Relaxed surfaces of FeNi4AsZn2B2 (P4/mbm)

Miller indices refer to the conventional cell with roughly a = 8.7 Å, c = 2.8 Å. A slab's termination, or an adsorbate's site, needn't be the most stable one. Unless it was free, the lattice is the bulk crystal's, which may come from another functional.

A (110) slab (8 As, 16 B, 8 Fe, 32 Ni and 16 Zn atoms, net moment 1.4 μB), relaxed in r2SCAN:
80
Lattice="5.6665 0 0 0 12.2677 0 0 0 26.4077" pbc="T T F"
As 0 0.058 7.133
As 2.833 6.076 7.133
Ni 1.259 1.796 8.049
Ni 4.408 1.796 8.049
Ni 1.574 4.338 8.049
Ni 4.092 4.338 8.049
Zn 0 9.186 8.131
Zn 2.833 9.216 8.131
B 2.833 2.917 8.568
B 0 3.217 8.568
Ni 1.531 7.069 8.848
Ni 4.136 7.069 8.848
Ni 1.303 11.333 8.848
Ni 4.364 11.333 8.848
Zn 2.833 0.867 9.869
Zn 0 5.267 9.869
B 0 7.659 10.003
B 2.833 10.743 10.003
Zn 0 0.889 10.153
Fe 1.417 3.067 10.173
Fe 4.25 3.067 10.173
Zn 2.833 5.245 10.153
B 2.833 7.694 10.241
Fe 1.417 9.201 10.196
Fe 4.25 9.201 10.196
B 0 10.707 10.241
Ni 1.328 7.006 11.427
Ni 4.338 7.006 11.427
Ni 1.505 11.396 11.427
Ni 4.162 11.396 11.427
B 2.833 3.013 11.63
B 0 3.121 11.63
Zn 0 9.235 12.307
Zn 2.833 9.167 12.307
Ni 1.369 1.793 12.354
Ni 4.298 1.793 12.354
Ni 1.465 4.341 12.354
Ni 4.202 4.341 12.354
As 2.833 0.055 13.225
As 0 6.079 13.225
As 2.833 6.188 13.183
As 0 12.213 13.183
Zn 2.833 3.033 14.101
Zn 0 3.101 14.101
Ni 1.369 7.927 14.054
Ni 4.298 7.927 14.054
Ni 1.465 10.475 14.054
Ni 4.202 10.475 14.054
B 2.833 9.147 14.778
B 0 9.255 14.778
Ni 1.328 0.872 14.981
Ni 4.338 0.872 14.981
Ni 1.505 5.262 14.981
Ni 4.162 5.262 14.981
B 2.833 1.56 16.167
Fe 1.417 3.067 16.212
Fe 4.25 3.067 16.212
B 0 4.574 16.167
Fe 1.417 9.201 16.235
Fe 4.25 9.201 16.235
Zn 0 7.023 16.255
Zn 2.833 11.379 16.255
B 0 1.525 16.405
B 2.833 4.609 16.405
Zn 2.833 7.001 16.539
Zn 0 11.4 16.539
Ni 1.531 0.935 17.56
Ni 4.136 0.935 17.56
Ni 1.303 5.199 17.56
Ni 4.364 5.199 17.56
B 2.833 9.051 17.84
B 0 9.351 17.84
Zn 0 3.052 18.276
Zn 2.833 3.082 18.276
Ni 1.259 7.93 18.359
Ni 4.408 7.93 18.359
Ni 1.574 10.472 18.359
Ni 4.092 10.472 18.359
As 0 6.192 19.275
As 2.833 12.209 19.275

A (110) slab with H added as an adsorbate (8 As, 16 B, 8 Fe, 1 H, 32 Ni and 16 Zn atoms, net moment 1.1 μB), relaxed in r2SCAN with the first 54 atoms held:
81
Lattice="5.6665 0 0 0 12.2677 0 0 0 26.4077" pbc="T T F"
As 0 0.058 5.883
As 2.833 6.076 5.883
Ni 1.259 1.796 6.799
Ni 4.408 1.796 6.799
Ni 1.574 4.338 6.799
Ni 4.092 4.338 6.799
Zn 0 9.186 6.881
Zn 2.833 9.216 6.881
B 2.833 2.917 7.318
B 0 3.217 7.318
Ni 1.531 7.069 7.598
Ni 4.136 7.069 7.598
Ni 1.303 11.333 7.598
Ni 4.364 11.333 7.598
Zn 2.833 0.867 8.619
Zn 0 5.267 8.619
B 0 7.659 8.753
B 2.833 10.743 8.753
Zn 0 0.889 8.903
Fe 1.417 3.067 8.923
Fe 4.25 3.067 8.923
Zn 2.833 5.245 8.903
Fe 1.417 9.201 8.946
Fe 4.25 9.201 8.946
B 2.833 7.694 8.991
B 0 10.707 8.991
Ni 1.328 7.006 10.177
Ni 4.338 7.006 10.177
Ni 1.505 11.396 10.177
Ni 4.162 11.396 10.177
B 2.833 3.013 10.38
B 0 3.121 10.38
Ni 1.369 1.793 11.104
Ni 4.298 1.793 11.104
Ni 1.465 4.341 11.104
Ni 4.202 4.341 11.104
Zn 0 9.235 11.057
Zn 2.833 9.167 11.057
As 2.833 6.188 11.933
As 0 12.213 11.933
As 2.833 0.055 11.975
As 0 6.079 11.975
Ni 1.369 7.927 12.804
Ni 4.298 7.927 12.804
Ni 1.465 10.475 12.804
Ni 4.202 10.475 12.804
Zn 2.833 3.033 12.851
Zn 0 3.101 12.851
B 2.833 9.147 13.528
B 0 9.255 13.528
Ni 1.328 0.872 13.731
Ni 4.338 0.872 13.731
Ni 1.505 5.262 13.731
Ni 4.162 5.262 13.731
B 2.834 1.559 14.937
B 5.666 4.575 14.937
Fe 1.417 3.067 14.95
Zn 5.647 7.052 14.963
Fe 1.417 9.201 14.979
Fe 4.25 9.201 14.982
Zn 2.853 11.35 14.963
Fe 4.25 3.067 15.073
B 0.004 1.529 15.194
B 2.83 4.605 15.194
Zn 2.853 7.018 15.258
Zn 5.646 11.384 15.258
Ni 1.545 0.801 16.234
Ni 1.288 5.333 16.234
Ni 4.123 0.901 16.322
Ni 4.376 5.232 16.322
B 2.833 9.055 16.582
B 0.001 9.346 16.582
Zn 0.082 3.081 17.143
Zn 2.751 3.053 17.143
Ni 1.264 7.928 17.094
Ni 4.405 7.934 17.11
Ni 1.569 10.474 17.094
Ni 4.094 10.468 17.11
As 0.004 6.205 18.034
As 2.829 12.196 18.034
H 1.417 3.067 18.257

A (110) slab with H added as an adsorbate (8 As, 16 B, 8 Fe, 1 H, 32 Ni and 16 Zn atoms, net moment 1.4 μB), relaxed in r2SCAN with the first 54 atoms held:
81
Lattice="5.6665 0 0 0 12.2677 0 0 0 26.4077" pbc="T T F"
As 0 0.058 5.883
As 2.833 6.076 5.883
Ni 1.259 1.796 6.799
Ni 4.408 1.796 6.799
Ni 1.574 4.338 6.799
Ni 4.092 4.338 6.799
Zn 0 9.186 6.881
Zn 2.833 9.216 6.881
B 2.833 2.917 7.318
B 0 3.217 7.318
Ni 1.531 7.069 7.598
Ni 4.136 7.069 7.598
Ni 1.303 11.333 7.598
Ni 4.364 11.333 7.598
Zn 2.833 0.867 8.619
Zn 0 5.267 8.619
B 0 7.659 8.753
B 2.833 10.743 8.753
Zn 0 0.889 8.903
Fe 1.417 3.067 8.923
Fe 4.25 3.067 8.923
Zn 2.833 5.245 8.903
Fe 1.417 9.201 8.946
Fe 4.25 9.201 8.946
B 2.833 7.694 8.991
B 0 10.707 8.991
Ni 1.328 7.006 10.177
Ni 4.338 7.006 10.177
Ni 1.505 11.396 10.177
Ni 4.162 11.396 10.177
B 2.833 3.013 10.38
B 0 3.121 10.38
Ni 1.369 1.793 11.104
Ni 4.298 1.793 11.104
Ni 1.465 4.341 11.104
Ni 4.202 4.341 11.104
Zn 0 9.235 11.057
Zn 2.833 9.167 11.057
As 2.833 6.188 11.933
As 0 12.213 11.933
As 2.833 0.055 11.975
As 0 6.079 11.975
Ni 1.369 7.927 12.804
Ni 4.298 7.927 12.804
Ni 1.465 10.475 12.804
Ni 4.202 10.475 12.804
Zn 2.833 3.033 12.851
Zn 0 3.101 12.851
B 2.833 9.147 13.528
B 0 9.255 13.528
Ni 1.328 0.872 13.731
Ni 4.338 0.872 13.731
Ni 1.505 5.262 13.731
Ni 4.162 5.262 13.731
B 2.833 1.556 14.917
B 0 4.566 14.917
Fe 1.417 3.064 14.955
Fe 4.25 3.064 14.955
Zn 0 7.015 14.992
Fe 1.406 9.205 14.99
Fe 4.26 9.205 14.99
Zn 2.833 11.37 15.022
B 0 1.519 15.165
B 2.833 4.602 15.153
Zn 0 11.397 15.212
Zn 2.833 6.997 15.26
Ni 1.536 0.931 16.304
Ni 4.131 0.931 16.304
Ni 1.304 5.187 16.309
Ni 4.362 5.187 16.309
B 2.833 9.024 16.578
B 0 9.376 16.662
Zn 0 3.03 17.023
Zn 2.833 3.073 17.027
Ni 1.267 7.895 17.081
Ni 4.4 7.895 17.081
Ni 1.611 10.476 17.147
Ni 4.056 10.476 17.147
H 0 10.277 17.736
As 0 6.171 18.023
As 2.833 12.25 18.061

A (110) slab with H added as an adsorbate (8 As, 16 B, 8 Fe, 1 H, 32 Ni and 16 Zn atoms, net moment 0.7 μB), relaxed in r2SCAN with the first 54 atoms held:
81
Lattice="5.6665 0 0 0 12.2677 0 0 0 26.4077" pbc="T T F"
As 0 0.058 5.883
As 2.833 6.076 5.883
Ni 1.259 1.796 6.799
Ni 4.408 1.796 6.799
Ni 1.574 4.338 6.799
Ni 4.092 4.338 6.799
Zn 0 9.186 6.881
Zn 2.833 9.216 6.881
B 2.833 2.917 7.318
B 0 3.217 7.318
Ni 1.531 7.069 7.598
Ni 4.136 7.069 7.598
Ni 1.303 11.333 7.598
Ni 4.364 11.333 7.598
Zn 2.833 0.867 8.619
Zn 0 5.267 8.619
B 0 7.659 8.753
B 2.833 10.743 8.753
Zn 0 0.889 8.903
Fe 1.417 3.067 8.923
Fe 4.25 3.067 8.923
Zn 2.833 5.245 8.903
Fe 1.417 9.201 8.946
Fe 4.25 9.201 8.946
B 2.833 7.694 8.991
B 0 10.707 8.991
Ni 1.328 7.006 10.177
Ni 4.338 7.006 10.177
Ni 1.505 11.396 10.177
Ni 4.162 11.396 10.177
B 2.833 3.013 10.38
B 0 3.121 10.38
Ni 1.369 1.793 11.104
Ni 4.298 1.793 11.104
Ni 1.465 4.341 11.104
Ni 4.202 4.341 11.104
Zn 0 9.235 11.057
Zn 2.833 9.167 11.057
As 2.833 6.188 11.933
As 0 12.213 11.933
As 2.833 0.055 11.975
As 0 6.079 11.975
Ni 1.369 7.927 12.804
Ni 4.298 7.927 12.804
Ni 1.465 10.475 12.804
Ni 4.202 10.475 12.804
Zn 2.833 3.033 12.851
Zn 0 3.101 12.851
B 2.833 9.147 13.528
B 0 9.255 13.528
Ni 1.328 0.872 13.731
Ni 4.338 0.872 13.731
Ni 1.505 5.262 13.731
Ni 4.162 5.262 13.731
B 2.833 1.577 14.903
B 0 4.58 14.917
Fe 1.415 3.076 14.951
Fe 4.251 3.076 14.951
Zn 0 7.029 15.001
Fe 1.419 9.204 14.98
Fe 4.248 9.204 14.98
Zn 2.833 11.372 14.956
B 0 1.533 15.156
B 2.833 4.617 15.159
Zn 2.833 7.002 15.282
Zn 0 11.412 15.293
Ni 1.529 0.979 16.327
Ni 4.137 0.979 16.328
Ni 1.301 5.202 16.312
Ni 4.366 5.202 16.312
B 2.833 9.054 16.566
B 0 9.343 16.576
Zn 0 3.055 17.028
Zn 2.833 3.124 17.015
Ni 1.265 7.915 17.099
Ni 4.401 7.915 17.099
Ni 1.557 10.463 17.103
Ni 4.109 10.463 17.104
As 0 6.191 18.029
As 2.833 12.19 17.983
H 2.83 0.458 19.395

A (110) slab with CO added as an adsorbate (8 As, 16 B, 1 C, 8 Fe, 32 Ni, 1 O and 16 Zn atoms, net moment 0.9 μB), relaxed in r2SCAN with the first 54 atoms held:
82
Lattice="5.6665 0 0 0 12.2677 0 0 0 26.4077" pbc="T T F"
As 0 0.058 5.883
As 2.833 6.076 5.883
Ni 1.259 1.796 6.799
Ni 4.408 1.796 6.799
Ni 1.574 4.338 6.799
Ni 4.092 4.338 6.799
Zn 0 9.186 6.881
Zn 2.833 9.216 6.881
B 2.833 2.917 7.318
B 0 3.217 7.318
Ni 1.531 7.069 7.598
Ni 4.136 7.069 7.598
Ni 1.303 11.333 7.598
Ni 4.364 11.333 7.598
Zn 2.833 0.867 8.619
Zn 0 5.267 8.619
B 0 7.659 8.753
B 2.833 10.743 8.753
Zn 0 0.889 8.903
Fe 1.417 3.067 8.923
Fe 4.25 3.067 8.923
Zn 2.833 5.245 8.903
Fe 1.417 9.201 8.946
Fe 4.25 9.201 8.946
B 2.833 7.694 8.991
B 0 10.707 8.991
Ni 1.328 7.006 10.177
Ni 4.338 7.006 10.177
Ni 1.505 11.396 10.177
Ni 4.162 11.396 10.177
B 2.833 3.013 10.38
B 0 3.121 10.38
Ni 1.369 1.793 11.104
Ni 4.298 1.793 11.104
Ni 1.465 4.341 11.104
Ni 4.202 4.341 11.104
Zn 0 9.235 11.057
Zn 2.833 9.167 11.057
As 2.833 6.188 11.933
As 0 12.213 11.933
As 2.833 0.055 11.975
As 0 6.079 11.975
Ni 1.369 7.927 12.804
Ni 4.298 7.927 12.804
Ni 1.465 10.475 12.804
Ni 4.202 10.475 12.804
Zn 2.833 3.033 12.851
Zn 0 3.101 12.851
B 2.833 9.147 13.528
B 0 9.255 13.528
Ni 1.328 0.872 13.731
Ni 4.338 0.872 13.731
Ni 1.505 5.262 13.731
Ni 4.162 5.262 13.731
B 2.835 1.558 14.907
B 0 4.566 14.915
Fe 1.415 3.066 14.956
Fe 4.254 3.065 14.952
Zn 5.665 7.029 14.962
Fe 1.427 9.232 15.015
Fe 4.245 9.204 14.974
B 2.83 4.599 15.143
Zn 2.809 11.369 15.087
B 0.014 1.52 15.171
Zn 2.819 6.99 15.215
Zn 0.012 11.391 15.337
Ni 4.14 0.935 16.282
Ni 1.556 0.962 16.332
Ni 1.3 5.203 16.302
Ni 4.357 5.201 16.294
B 5.644 9.185 16.54
B 2.803 8.952 16.571
Zn 0.001 3.064 17.027
Zn 2.836 3.109 17.018
Ni 1.252 7.758 17.054
Ni 4.366 7.797 17.062
Ni 4.073 10.349 17.124
Ni 1.45 10.287 17.352
As 2.902 12.172 17.981
As 5.637 6.08 18.085
C 0.803 10.321 19.009
O 0.443 10.273 20.09

A (110) slab with CO added as an adsorbate (8 As, 16 B, 1 C, 8 Fe, 32 Ni, 1 O and 16 Zn atoms, net moment 1 μB), relaxed in r2SCAN with the first 54 atoms held:
82
Lattice="5.6665 0 0 0 12.2677 0 0 0 26.4077" pbc="T T F"
As 0 0.058 5.883
As 2.833 6.076 5.883
Ni 1.259 1.796 6.799
Ni 4.408 1.796 6.799
Ni 1.574 4.338 6.799
Ni 4.092 4.338 6.799
Zn 0 9.186 6.881
Zn 2.833 9.216 6.881
B 2.833 2.917 7.318
B 0 3.217 7.318
Ni 1.531 7.069 7.598
Ni 4.136 7.069 7.598
Ni 1.303 11.333 7.598
Ni 4.364 11.333 7.598
Zn 2.833 0.867 8.619
Zn 0 5.267 8.619
B 0 7.659 8.753
B 2.833 10.743 8.753
Zn 0 0.889 8.903
Fe 1.417 3.067 8.923
Fe 4.25 3.067 8.923
Zn 2.833 5.245 8.903
Fe 1.417 9.201 8.946
Fe 4.25 9.201 8.946
B 2.833 7.694 8.991
B 0 10.707 8.991
Ni 1.328 7.006 10.177
Ni 4.338 7.006 10.177
Ni 1.505 11.396 10.177
Ni 4.162 11.396 10.177
B 2.833 3.013 10.38
B 0 3.121 10.38
Ni 1.369 1.793 11.104
Ni 4.298 1.793 11.104
Ni 1.465 4.341 11.104
Ni 4.202 4.341 11.104
Zn 0 9.235 11.057
Zn 2.833 9.167 11.057
As 2.833 6.188 11.933
As 0 12.213 11.933
As 2.833 0.055 11.975
As 0 6.079 11.975
Ni 1.369 7.927 12.804
Ni 4.298 7.927 12.804
Ni 1.465 10.475 12.804
Ni 4.202 10.475 12.804
Zn 2.833 3.033 12.851
Zn 0 3.101 12.851
B 2.833 9.147 13.528
B 0 9.255 13.528
Ni 1.328 0.872 13.731
Ni 4.338 0.872 13.731
Ni 1.505 5.262 13.731
Ni 4.162 5.262 13.731
B 2.833 1.554 14.911
B 0 4.566 14.92
Fe 1.416 3.065 14.957
Fe 4.251 3.065 14.957
Zn 0 7.034 14.984
Fe 1.44 9.223 14.999
Fe 4.227 9.223 14.999
B 2.833 4.596 15.144
B 0 1.525 15.171
Zn 2.834 6.995 15.177
Zn 2.834 11.344 15.174
Zn 0 11.395 15.225
Ni 1.538 0.937 16.301
Ni 4.128 0.937 16.301
Ni 1.307 5.202 16.302
Ni 4.36 5.202 16.303
B 0 9.027 16.467
B 2.834 9.161 16.609
Zn 0 3.049 17.025
Zn 2.833 3.093 17.022
Ni 1.369 7.779 17.059
Ni 4.299 7.778 17.059
Ni 1.288 10.356 17.283
Ni 4.38 10.355 17.284
As 2.834 12.09 17.932
As 0.001 6.128 18.053
C 0 10.61 18.708
O 0.001 10.679 19.862
